Relaxed structures from a DFT study of these cases:
- tricarbonyl(cycloheptatriene)molybdenum adsorbed on a full inhibitor layer of trimethoxy(propyl)silane (bound by Si(nPr)(OMe)3 + H* → SiC5H13O2* + CH4O; 2.8 per nm²) on amorphous SiO2 with 4.1 OH per nm²
- the reaction [C5H13O2Si]* + Mo(cht)(CO)3 → [C5H13O2Si]Mo(cht)(CO)2* + CO (Mo(cht)(CO)3 = tricarbonyl(cycloheptatriene)molybdenum) at a full inhibitor layer of trimethoxy(propyl)silane (bound by Si(nPr)(OMe)3 + H* → SiC5H13O2* + CH4O; 2.8 per nm²) on amorphous SiO2 with 4.1 OH per nm²
- the reaction O-H* + Mo(cht)(CO)3 → O-Mo(CO)3(cht·H)* (Mo(cht)(CO)3 = tricarbonyl(cycloheptatriene)molybdenum) at a full inhibitor layer of trimethoxy(propyl)silane (bound by Si(nPr)(OMe)3 + H* → SiC5H13O2* + CH4O; 2.8 per nm²) on amorphous SiO2 with 4.1 OH per nm²
- the reaction Mo(cht)(CO)3 → Mo(cht)(CO)2* + CO (Mo(cht)(CO)3 = tricarbonyl(cycloheptatriene)molybdenum) at a full inhibitor layer of trimethoxy(propyl)silane (bound by Si(nPr)(OMe)3 + H* → SiC5H13O2* + CH4O; 2.8 per nm²) on amorphous SiO2 with 4.1 OH per nm²
- tricarbonyl(cycloheptatriene)molybdenum adsorbed on a full inhibitor layer of trimethoxy(propyl)silane (bound by Si(nPr)(OMe)3 + H* → SiC5H13O2* + CH4O; 2.8 per nm²), less one molecule per cell, on amorphous SiO2 with 4.1 OH per nm²
- the reaction Mo(cht)(CO)3 → Mo(cht)(CO)2* + CO (Mo(cht)(CO)3 = tricarbonyl(cycloheptatriene)molybdenum) at a full inhibitor layer of trimethoxy(propyl)silane (bound by Si(nPr)(OMe)3 + H* → SiC5H13O2* + CH4O; 2.8 per nm²), less one molecule per cell, on amorphous SiO2 with 4.1 OH per nm²
- the reaction O-H* + Mo(cht)(CO)3 → O-Mo(CO)3(cht·H)* (Mo(cht)(CO)3 = tricarbonyl(cycloheptatriene)molybdenum) at a full inhibitor layer of trimethoxy(propyl)silane (bound by Si(nPr)(OMe)3 + H* → SiC5H13O2* + CH4O; 2.8 per nm²), less one molecule per cell, on amorphous SiO2 with 4.1 OH per nm²
- the reaction [C5H13O2Si]* + Mo(cht)(CO)3 → [C5H13O2Si]Mo(cht)(CO)2* + CO (Mo(cht)(CO)3 = tricarbonyl(cycloheptatriene)molybdenum) at a full inhibitor layer of trimethoxy(propyl)silane (bound by Si(nPr)(OMe)3 + H* → SiC5H13O2* + CH4O; 2.8 per nm²), less one molecule per cell, on amorphous SiO2 with 4.1 OH per nm²

They can include metastable forms and reference structures, such as a clean host or a free molecule. Learned potentials proposed many of the starting structures, and made any amorphous part.

A slab (C30H68MoO71Si33), relaxed in r2SCAN+rVV10 with the first 34 atoms held:
203
Lattice="12.0481 0 0 -0.1842 12.0409 0 0 0 32.5" pbc="T T F"
H 6.495 8.504 6
H 1.397 2.37 6.221
H 5.891 4.253 6.189
H 11.44 11.547 6.236
O 0.269 11.591 6.618
O 0.771 2.226 6.933
O 8.161 3.645 7.092
H 10.633 4.226 7.212
Si 6.606 3.958 7.436
Si 6.571 8.685 7.449
Si 0.771 0.764 7.654
O 7.192 10.182 7.744
H 2.94 4.14 7.884
Si 9.444 3.98 8.027
O 5.941 2.668 8.148
O 7.549 7.546 8.092
O 5.076 8.57 8.086
O 2.237 0.405 8.21
O 6.488 5.182 8.481
O 9.145 0.083 8.704
O 11.695 0.874 8.784
O 9.067 5.368 8.81
O 3.884 10.753 8.875
O 9.703 2.679 8.951
Si 7.654 6.183 8.968
Si 7.948 10.878 9.001
Si 3.326 0.06 9.347
Si 10.2 1.178 9.301
Si 4.285 9.267 9.312
O 8.806 9.659 9.647
O 2.968 8.441 9.835
O 6.863 11.426 10.101
O 5.329 9.28 10.562
O 2.308 11.819 10.685
Si 3.02 4.304 9.33
O 3.028 5.897 9.479
O 4.473 1.161 9.664
Si 5.364 2.513 9.66
O 4.383 3.741 9.994
O 1.8 3.607 10.142
O 7.312 6.468 10.518
Si 2.848 7.027 10.589
O 6.562 2.627 10.76
O 10.348 1.087 10.903
Si 9.203 9.483 11.216
O 1.405 6.778 11.297
O 10.669 10.059 11.492
O 11.753 3.264 11.567
O 4.125 7.048 11.605
Si 1.324 3.326 11.666
O 9.03 7.967 11.719
Si 7.109 11.471 11.718
O 9.069 3.161 11.82
Si 10.491 2.33 11.929
Si 4.982 8.408 11.923
O 7.951 0.857 12.041
Si 7.605 2.425 11.978
Si 7.683 7.091 11.959
Si 1.992 0.306 12.121
O 8.169 10.342 12.102
O 1.991 1.938 12.204
O 0.302 11.859 12.348
O 6.418 7.968 12.517
O 1.752 4.575 12.639
Si 1.194 6.111 12.772
Si 11.398 10.649 12.809
O 5.898 11.287 12.78
O 4.008 9.285 12.869
O 8.005 5.957 13.033
O 2.731 11.637 13.242
O 0.226 9.388 13.319
O 10.74 1.831 13.43
O 7.058 2.809 13.447
O 11.76 6.046 13.427
H 9.307 3.896 13.575
O 1.945 7.212 13.719
Si 3.339 10.305 13.936
O 10.352 11.297 13.881
Si 1.12 8.502 14.336
H 5.395 4.838 14.431
Si 5.905 11.353 14.428
Si 10.251 0.74 14.524
H 4.436 3.34 14.511
O 9.264 4.21 14.488
Si 8.573 5.679 14.536
O 8.703 1.102 14.836
Si 7.325 1.963 14.834
H 3.65 4.906 14.783
O 6.153 0.845 14.885
C 4.569 4.339 14.941
O 9.741 6.758 14.909
H 4.396 7.703 14.869
O 2.267 9.51 14.853
O 4.478 10.8 14.949
H 1.158 2.387 14.98
Si 11.324 6.467 14.969
O 7.028 10.431 15.126
H 2.579 1.35 15.292
O 0.085 7.838 15.381
H 9.724 9.32 15.387
O 7.409 5.722 15.633
C 1.923 2.118 15.716
H 7.003 6.604 15.805
O 11.066 0.919 15.886
H 2.521 3.002 15.938
C 4.752 7.699 15.9
O 6.146 8.004 15.933
O 11.762 5.321 16.013
O 7.13 2.9 16.109
O 4.809 4.277 16.342
H 4.61 6.7 16.312
Si 6.865 9.405 16.412
H 9.867 3.206 16.548
H 4.172 8.418 16.482
C 9.582 9.474 16.454
H 9.633 10.543 16.668
O 0.409 11.104 16.678
O 1.336 1.674 16.931
O 8.336 8.93 16.88
Si 0.123 0.592 17.043
H 10.373 8.958 16.994
Si 5.945 3.409 17.13
H 2.26 6.605 17.086
H 4.766 1.263 17.228
H 8.97 4.454 17.431
H 1.028 9.28 17.362
H 2.29 10.532 17.354
C 9.655 3.61 17.535
C 1.231 10.335 17.548
H 4.889 10.39 17.514
Si 11.733 5.272 17.663
H 9.017 0.159 17.85
H 1.754 4.144 17.818
C 5.912 10.14 17.818
H 5.801 6.192 17.949
C 5.191 1.943 17.976
O 10.979 6.678 18.036
H 9.17 2.842 18.138
C 2.37 6.212 18.106
H 6.376 11.096 18.087
O 10.869 3.993 18.186
H 3.395 5.835 18.174
H 7.56 6.125 18.152
O 6.576 4.306 18.326
C 1.393 5.05 18.32
H 5.993 1.373 18.469
H 3.303 2.848 18.48
C 6.61 5.713 18.501
H 1.019 10.546 18.601
C 11.584 0.718 18.793
H 5.362 8.282 18.778
H 2.852 8.173 18.918
H 10.66 10.716 18.889
C 8.956 12.027 18.924
H 11.205 1.731 18.964
C 4.119 2.337 18.998
H 9.55 7.751 19.03
C 5.895 9.204 19.037
H 3.115 0.424 19.065
C 2.178 7.335 19.117
H 1.154 7.715 19.095
C 10.268 6.955 19.233
H 8.291 11.212 19.216
H 6.917 8.898 19.285
C 10.4 11.703 19.286
H 0.46 0.666 19.383
H 8.809 0.893 19.439
H 1.348 4.788 19.384
H 6.491 5.926 19.563
H 9.716 6.076 19.582
H 4.531 3.068 19.704
C 3.556 1.145 19.758
H 10.947 7.282 20.027
H 4.212 10.127 20.048
H 6.939 2.83 20.128
H 9.012 3.896 20.07
H 2.389 6.978 20.128
H 4.341 0.626 20.315
C 5.242 9.83 20.261
H 10.471 11.613 20.375
H 2.781 1.45 20.465
H 5.787 10.725 20.573
C 8.68 3.57 21.049
C 7.441 2.913 21.084
H 5.229 9.133 21.101
O 8.085 7.604 21.518
O 4.461 5.64 21.563
H 10.252 4.722 21.91
C 5.496 5.292 21.946
C 7.821 6.547 21.909
H 5.647 2.279 22.042
C 6.691 2.506 22.236
C 9.487 3.993 22.156
Mo 7.297 4.758 22.538
C 9.295 3.693 23.49
C 7.106 2.529 23.552
H 9.031 1.555 23.658
C 8.548 2.482 23.993
H 9.912 4.229 24.201
H 6.35 2.334 24.303
C 6.936 5.503 24.341
H 8.58 2.48 25.082
O 6.756 5.884 25.413

A slab (C30H68MoO71Si33), relaxed in r2SCAN+rVV10 with the first 34 atoms held:
203
Lattice="12.0481 0 0 -0.1842 12.0409 0 0 0 32.5" pbc="T T F"
H 6.495 8.504 6
H 1.397 2.37 6.221
H 5.891 4.253 6.189
H 11.44 11.547 6.236
O 0.269 11.591 6.618
O 0.771 2.226 6.933
O 8.161 3.645 7.092
H 10.633 4.226 7.212
Si 6.606 3.958 7.436
Si 6.571 8.685 7.449
Si 0.771 0.764 7.654
O 7.192 10.182 7.744
H 2.94 4.14 7.884
Si 9.444 3.98 8.027
O 5.941 2.668 8.148
O 7.549 7.546 8.092
O 5.076 8.57 8.086
O 2.237 0.405 8.21
O 6.488 5.182 8.481
O 9.145 0.083 8.704
O 11.695 0.874 8.784
O 9.067 5.368 8.81
O 3.884 10.753 8.875
O 9.703 2.679 8.951
Si 7.654 6.183 8.968
Si 7.948 10.878 9.001
Si 3.326 0.06 9.347
Si 10.2 1.178 9.301
Si 4.285 9.267 9.312
O 8.806 9.659 9.647
O 2.968 8.441 9.835
O 6.863 11.426 10.101
O 5.329 9.28 10.562
O 2.308 11.819 10.685
Si 3.012 4.306 9.325
O 3.036 5.9 9.467
O 4.471 1.16 9.66
Si 5.356 2.514 9.657
O 4.367 3.736 9.993
O 1.781 3.621 10.131
O 7.315 6.465 10.518
Si 2.852 7.025 10.579
O 6.541 2.634 10.759
O 10.352 1.103 10.906
Si 9.188 9.481 11.221
O 1.401 6.776 11.27
O 10.656 10.058 11.497
O 11.739 3.288 11.573
O 4.12 7.047 11.605
O 9.04 3.191 11.742
Si 1.311 3.334 11.655
O 9.017 7.967 11.738
Si 7.109 11.493 11.718
Si 10.448 2.376 11.908
Si 4.986 8.403 11.921
O 7.941 0.883 12.042
Si 7.598 2.459 11.969
Si 7.685 7.063 11.97
Si 1.983 0.315 12.114
O 8.162 10.354 12.103
O 1.984 1.948 12.19
O 0.285 11.887 12.329
O 6.414 7.941 12.524
O 1.749 4.58 12.63
Si 1.187 6.114 12.743
Si 11.383 10.68 12.799
O 5.896 11.302 12.779
O 4.012 9.291 12.861
O 8.012 5.901 13.022
O 2.709 11.637 13.24
O 0.219 9.432 13.33
O 10.678 1.909 13.435
O 7.039 2.849 13.432
O 11.745 6.048 13.38
O 1.924 7.221 13.694
Si 3.337 10.31 13.924
O 10.334 11.348 13.858
H 10.033 3.907 14.276
Si 1.113 8.514 14.318
Si 5.887 11.397 14.424
Si 10.195 0.779 14.501
H 4.378 3.341 14.54
H 5.441 4.77 14.499
Si 8.566 5.628 14.531
O 9.191 4.135 14.677
H 4.574 7.645 14.741
O 8.645 1.107 14.817
Si 7.288 2.005 14.818
H 0.948 2.626 14.801
H 3.699 4.958 14.799
O 9.726 6.74 14.835
O 2.276 9.496 14.843
O 6.1 0.896 14.856
Si 11.31 6.485 14.916
O 4.47 10.813 14.939
C 4.57 4.324 14.981
O 7.018 10.51 15.157
H 2.466 1.839 15.313
O 0.066 7.844 15.349
H 9.603 9.283 15.306
C 1.694 2.562 15.6
O 7.398 5.722 15.621
H 2.153 3.541 15.726
H 7.035 6.627 15.775
C 4.865 7.692 15.791
O 10.984 0.958 15.88
O 11.729 5.296 15.926
O 6.245 8.043 15.897
O 7.092 2.914 16.115
H 4.727 6.706 16.234
H 4.231 8.413 16.305
O 4.76 4.234 16.389
Si 6.874 9.471 16.43
C 9.588 9.509 16.371
H 9.745 10.58 16.509
H 2.359 6.397 16.647
O 0.772 11.567 16.589
O 1.088 2.201 16.835
H 10.389 8.958 16.859
H 2.441 10.432 16.912
Si 0.129 0.89 16.982
O 8.355 9.106 16.962
Si 5.921 3.387 17.167
H 5.01 1.106 17.307
H 9.505 2.886 17.342
H 2.8 0.093 17.382
C 1.934 11.278 17.366
H 9.067 4.593 17.48
H 4.826 10.349 17.484
Si 11.719 5.338 17.578
H 9.093 0.193 17.738
C 2.351 6.387 17.745
O 10.844 6.699 17.839
C 5.838 10.107 17.828
H 1.051 8.128 17.917
C 5.255 1.892 18.03
C 9.577 3.768 17.98
H 1.777 4.31 18.022
H 3.366 6.115 18.049
H 5.777 6.167 17.982
H 2.775 8.504 17.976
O 10.953 4.063 18.238
C 1.387 5.309 18.249
H 7.533 6.094 18.206
H 6.264 11.054 18.176
H 3.159 2.306 18.325
C 2.02 7.775 18.278
O 6.542 4.281 18.37
H 1.665 11.016 18.395
C 6.578 5.684 18.545
H 6.088 1.497 18.629
H 5.303 8.174 18.639
C 11.625 0.851 18.746
H 10.818 10.81 18.688
C 9.042 12.029 18.805
C 4.051 2.161 18.943
H 9.075 3.571 18.929
H 9.537 7.838 18.911
H 11.199 1.822 19.01
C 5.777 9.097 18.986
C 10.347 7.13 19.097
H 8.41 11.176 19.063
C 10.499 11.749 19.154
H 0.513 0.783 19.317
H 8.86 0.863 19.349
H 1.328 5.369 19.343
H 6.795 8.82 19.281
H 3.842 0.057 19.413
H 1.994 7.771 19.37
H 4.198 3.099 19.493
H 6.437 5.903 19.604
H 9.949 6.287 19.676
H 11.132 7.622 19.676
C 3.826 1.018 19.927
H 3.977 9.835 19.942
C 5.015 9.611 20.2
H 10.575 11.586 20.233
H 1.344 3.13 20.309
H 2.87 1.093 20.451
H 11.346 4.208 20.581
H 5.466 10.526 20.589
H 4.621 0.989 20.678
O 4.004 6.134 20.879
H 5.001 8.867 20.998
C 1.064 3.343 21.336
C 11.882 3.997 21.501
C 3.095 5.809 21.516
O 0.522 8.156 21.676
H 3.039 2.811 21.944
C 0.846 7.093 21.998
C 2.055 3.051 22.332
Mo 1.495 5.32 22.553
H 10.53 5.255 22.567
C 11.335 4.541 22.71
C 1.924 3.197 23.697
C 11.807 4.362 23.996
C 2.273 6.173 24.161
H 0.075 2.241 24.271
H 2.824 3.078 24.288
C 0.604 3.189 24.43
H 11.354 4.967 24.771
O 2.707 6.623 25.128
H 0.796 3.272 25.499

A slab (C30H68MoO71Si33), relaxed in r2SCAN+rVV10 with the first 34 atoms held:
203
Lattice="12.0481 0 0 -0.1842 12.0409 0 0 0 32.5" pbc="T T F"
H 6.495 8.504 6
H 1.397 2.37 6.221
H 5.891 4.253 6.189
H 11.44 11.547 6.236
O 0.269 11.591 6.618
O 0.771 2.226 6.933
O 8.161 3.645 7.092
H 10.633 4.226 7.212
Si 6.606 3.958 7.436
Si 6.571 8.685 7.449
Si 0.771 0.764 7.654
O 7.192 10.182 7.744
H 2.94 4.14 7.884
Si 9.444 3.98 8.027
O 5.941 2.668 8.148
O 7.549 7.546 8.092
O 5.076 8.57 8.086
O 2.237 0.405 8.21
O 6.488 5.182 8.481
O 9.145 0.083 8.704
O 11.695 0.874 8.784
O 9.067 5.368 8.81
O 3.884 10.753 8.875
O 9.703 2.679 8.951
Si 7.654 6.183 8.968
Si 7.948 10.878 9.001
Si 3.326 0.06 9.347
Si 10.2 1.178 9.301
Si 4.285 9.267 9.312
O 8.806 9.659 9.647
O 2.968 8.441 9.835
O 6.863 11.426 10.101
O 5.329 9.28 10.562
O 2.308 11.819 10.685
Si 3.022 4.303 9.33
O 3.027 5.897 9.478
O 4.472 1.162 9.663
Si 5.364 2.512 9.66
O 4.385 3.742 9.994
O 1.804 3.602 10.141
O 7.312 6.467 10.517
Si 2.847 7.027 10.588
O 6.561 2.624 10.761
O 10.348 1.09 10.903
Si 9.201 9.483 11.216
O 1.403 6.776 11.294
O 10.667 10.059 11.493
O 11.753 3.27 11.559
O 4.125 7.048 11.603
Si 1.324 3.325 11.665
O 9.03 7.966 11.719
Si 7.108 11.473 11.718
O 9.065 3.165 11.818
Si 10.489 2.339 11.923
Si 4.983 8.406 11.924
O 7.953 0.857 12.045
Si 7.604 2.425 11.98
Si 7.684 7.088 11.959
Si 1.994 0.304 12.123
O 8.165 10.34 12.101
O 1.988 1.936 12.207
O 0.305 11.855 12.351
O 6.418 7.964 12.518
O 1.756 4.574 12.636
Si 1.196 6.109 12.77
Si 11.392 10.652 12.811
O 5.894 11.292 12.777
O 4.012 9.28 12.876
O 8.008 5.952 13.031
O 2.736 11.634 13.241
O 0.21 9.388 13.333
O 10.739 1.847 13.425
O 7.053 2.808 13.449
O 11.765 6.035 13.431
H 9.317 3.885 13.606
O 1.945 7.217 13.713
Si 3.341 10.302 13.94
O 10.344 11.311 13.872
Si 1.117 8.501 14.339
Si 5.907 11.35 14.424
Si 10.255 0.754 14.518
H 4.426 3.361 14.531
O 9.246 4.204 14.514
H 5.34 4.886 14.453
Si 8.567 5.68 14.538
O 8.71 1.119 14.847
Si 7.324 1.968 14.839
H 3.597 4.899 14.831
O 6.162 0.839 14.891
O 9.743 6.753 14.902
O 2.262 9.512 14.855
C 4.536 4.359 14.97
Si 11.324 6.456 14.97
H 4.343 7.745 14.955
O 4.482 10.797 14.953
H 1.318 2.435 15.11
O 7.037 10.422 15.103
H 9.822 9.287 15.337
H 2.548 1.169 15.385
O 0.093 7.823 15.385
O 7.397 5.735 15.627
C 2.016 2.011 15.841
H 6.987 6.614 15.802
O 11.094 0.932 15.865
O 11.748 5.309 16.019
C 4.725 7.75 15.977
O 6.126 8.019 15.965
H 2.742 2.775 16.117
O 7.112 2.905 16.112
O 4.797 4.291 16.366
H 4.571 6.761 16.408
Si 6.913 9.398 16.392
C 9.609 9.476 16.387
H 9.568 10.555 16.55
H 9.844 3.14 16.613
H 4.179 8.494 16.56
O 0.368 11.07 16.687
O 8.387 8.851 16.763
O 1.335 1.613 17.023
H 10.407 9.049 16.991
Si 0.093 0.559 17.058
Si 5.936 3.416 17.14
H 2.252 6.622 17.123
H 4.758 1.271 17.24
H 8.952 4.424 17.448
H 0.934 9.221 17.351
H 2.198 10.465 17.467
C 9.639 3.586 17.584
C 1.128 10.268 17.582
H 5.1 10.571 17.592
Si 11.717 5.271 17.668
H 1.745 4.156 17.808
C 6.095 10.191 17.851
C 5.184 1.95 17.99
H 5.793 6.204 18.015
O 10.967 6.684 18.027
H 7.561 6.123 18.104
C 2.35 6.219 18.14
H 6.685 11.075 18.128
H 9.158 2.846 18.226
O 10.856 3.999 18.209
H 3.375 5.845 18.218
H 9.379 0.087 18.306
O 6.577 4.31 18.334
C 1.377 5.049 18.327
H 5.984 1.378 18.481
H 3.301 2.865 18.504
C 6.633 5.716 18.511
H 0.846 10.447 18.626
C 11.406 0.685 18.749
H 5.422 8.348 18.768
H 10.223 10.803 18.804
H 11.18 1.741 18.929
C 4.112 2.34 19.014
H 9.53 7.767 18.993
H 2.822 8.167 18.988
C 6.008 9.231 19.048
C 9.99 11.853 19.011
H 3.094 0.433 19.054
H 1.119 7.713 19.122
C 10.26 6.989 19.219
C 2.141 7.329 19.162
H 7.009 8.861 19.294
H 1.328 4.765 19.385
H 0.148 0.436 19.469
H 6.584 5.923 19.581
H 9.723 6.115 19.601
H 4.529 3.059 19.73
C 3.536 1.143 19.758
H 10.941 7.351 19.996
H 6.933 2.952 20.142
H 4.363 10.198 20.074
H 9.008 4.013 20.166
H 2.329 6.959 20.171
H 4.313 0.615 20.318
C 5.383 9.866 20.281
C 9.47 11.979 20.437
H 2.756 1.446 20.461
H 5.956 10.741 20.602
H 8.591 11.35 20.601
H 9.382 0.971 20.663
C 7.403 3.021 21.116
C 8.643 3.677 21.13
H 5.349 9.161 21.114
H 10.236 11.674 21.155
O 4.422 5.749 21.524
O 8.041 7.688 21.595
C 5.441 5.391 21.94
H 5.578 2.377 22.007
C 7.763 6.633 21.982
H 10.189 4.815 22.058
C 6.616 2.598 22.237
C 9.417 4.081 22.268
Mo 7.217 4.844 22.588
C 6.991 2.598 23.565
C 9.182 3.759 23.589
H 8.911 1.619 23.697
C 8.42 2.538 24.044
H 6.212 2.395 24.291
H 9.774 4.283 24.33
C 6.803 5.574 24.386
H 8.424 2.509 25.133
O 6.588 5.951 25.452

A slab (C20H60O68Si33), relaxed in r2SCAN+rVV10 with the first 34 atoms held:
181
Lattice="12.0481 0 0 -0.1842 12.0409 0 0 0 30" pbc="T T F"
H 6.495 8.504 6
H 1.397 2.37 6.221
H 5.891 4.253 6.189
H 11.44 11.547 6.235
O 0.269 11.591 6.618
O 0.771 2.226 6.933
O 8.161 3.645 7.092
H 10.633 4.226 7.212
Si 6.606 3.958 7.436
Si 6.571 8.685 7.449
Si 0.771 0.764 7.654
O 7.192 10.182 7.744
H 2.94 4.14 7.884
Si 9.444 3.98 8.027
O 5.941 2.668 8.148
O 7.549 7.546 8.092
O 5.076 8.57 8.086
O 2.237 0.405 8.21
O 6.488 5.182 8.481
O 9.145 0.083 8.704
O 11.695 0.874 8.784
O 9.067 5.368 8.81
O 3.884 10.753 8.875
O 9.703 2.679 8.951
Si 7.654 6.183 8.968
Si 7.948 10.878 9.001
Si 3.326 0.06 9.346
Si 10.2 1.178 9.301
Si 4.285 9.267 9.312
O 8.806 9.659 9.647
O 2.968 8.441 9.835
O 6.863 11.426 10.101
O 5.329 9.28 10.562
O 2.308 11.819 10.685
Si 3.022 4.305 9.329
O 3.037 5.899 9.471
O 4.473 1.161 9.663
Si 5.364 2.512 9.661
O 4.382 3.739 9.994
O 1.8 3.614 10.142
O 7.316 6.463 10.52
Si 2.851 7.025 10.583
O 6.558 2.627 10.764
O 10.341 1.085 10.903
Si 9.195 9.481 11.219
O 1.404 6.776 11.279
O 10.659 10.062 11.494
O 11.749 3.261 11.556
O 4.125 7.046 11.603
Si 1.319 3.328 11.664
O 9.025 7.965 11.727
Si 7.105 11.476 11.718
O 9.064 3.166 11.815
Si 10.483 2.334 11.922
Si 4.982 8.405 11.922
O 7.944 0.86 12.05
Si 7.603 2.431 11.984
Si 7.683 7.079 11.966
Si 1.985 0.31 12.117
O 8.16 10.341 12.103
O 1.992 1.942 12.201
O 0.289 11.878 12.334
O 6.415 7.958 12.519
O 1.733 4.579 12.639
Si 1.178 6.118 12.755
Si 11.391 10.665 12.803
O 5.887 11.289 12.771
O 4.006 9.281 12.87
O 8 5.939 13.039
O 2.713 11.627 13.238
O 0.235 9.413 13.307
O 10.726 1.85 13.429
O 11.732 6.073 13.382
O 7.059 2.82 13.454
H 9.377 3.861 13.669
O 1.927 7.215 13.708
Si 3.332 10.301 13.933
O 10.348 11.313 13.878
Si 1.11 8.51 14.325
Si 5.895 11.359 14.417
Si 10.245 0.755 14.525
H 4.466 3.294 14.546
H 5.356 4.832 14.472
Si 8.556 5.666 14.549
O 9.242 4.193 14.563
O 8.698 1.109 14.845
Si 7.319 1.971 14.841
H 3.607 4.819 14.82
H 4.403 7.676 14.832
O 6.146 0.85 14.872
Si 11.307 6.477 14.93
O 9.723 6.757 14.898
O 2.265 9.503 14.856
O 4.47 10.805 14.942
H 1.283 2.399 15.039
C 4.551 4.296 14.98
O 7.019 10.438 15.117
H 2.518 1.133 15.298
O 0.058 7.851 15.354
H 9.691 9.327 15.381
O 7.398 5.724 15.651
C 1.999 1.981 15.757
H 6.998 6.611 15.811
O 11.068 0.936 15.881
O 11.776 5.316 15.941
C 4.76 7.67 15.863
O 6.146 8.004 15.9
H 2.734 2.745 16.005
O 7.107 2.887 16.128
H 4.641 6.665 16.266
O 4.79 4.243 16.381
Si 6.846 9.408 16.395
H 4.165 8.371 16.451
C 9.562 9.478 16.451
H 9.629 10.545 16.67
O 0.344 11.062 16.674
O 8.313 8.95 16.891
Si 0.099 0.561 17.048
O 1.351 1.598 16.96
H 2.257 6.661 16.992
H 10.353 8.95 16.979
H 9.541 2.859 17.128
H 4.774 1.184 17.208
Si 5.919 3.354 17.165
H 9.125 4.567 17.315
H 0.875 9.21 17.361
H 2.185 10.412 17.386
H 4.833 10.33 17.478
H 1.851 4.159 17.619
Si 11.791 5.239 17.587
C 1.115 10.256 17.556
H 8.965 0.226 17.74
C 9.596 3.711 17.804
C 5.863 10.124 17.79
C 5.164 1.869 17.971
H 3.446 5.87 18
H 5.827 6.142 17.988
C 2.411 6.223 17.987
O 11.048 6.646 17.994
O 10.96 3.963 18.142
H 6.285 11.1 18.05
C 1.476 5.024 18.178
H 7.57 6.017 18.266
H 3.253 2.758 18.431
O 6.529 4.231 18.385
H 5.962 1.323 18.491
C 6.595 5.63 18.57
H 0.891 10.471 18.607
H 9.041 3.492 18.716
C 9.049 0.125 18.826
C 11.536 0.702 18.787
H 5.392 8.25 18.76
H 2.875 8.158 18.871
H 10.485 10.752 18.898
H 3.074 0.314 18.96
H 11.226 1.739 18.951
C 4.055 2.241 18.963
H 9.582 7.635 19.011
C 5.871 9.201 19.018
C 2.229 7.295 19.054
H 1.197 7.651 19.085
H 1.471 4.709 19.227
C 10.368 6.905 19.211
H 8.133 11.425 19.154
H 8.771 1.09 19.259
H 6.905 8.953 19.282
C 10.269 11.764 19.258
H 0.393 0.583 19.396
H 6.436 5.844 19.629
H 9.914 5.996 19.618
C 3.471 1.034 19.682
H 4.449 2.951 19.697
H 2.477 6.901 20.043
H 11.056 7.317 19.957
H 4.129 10.057 19.984
C 5.166 9.809 20.222
H 4.231 0.526 20.278
H 2.656 1.324 20.35
H 10.291 11.703 20.351
H 5.659 10.733 20.534
H 5.162 9.124 21.072
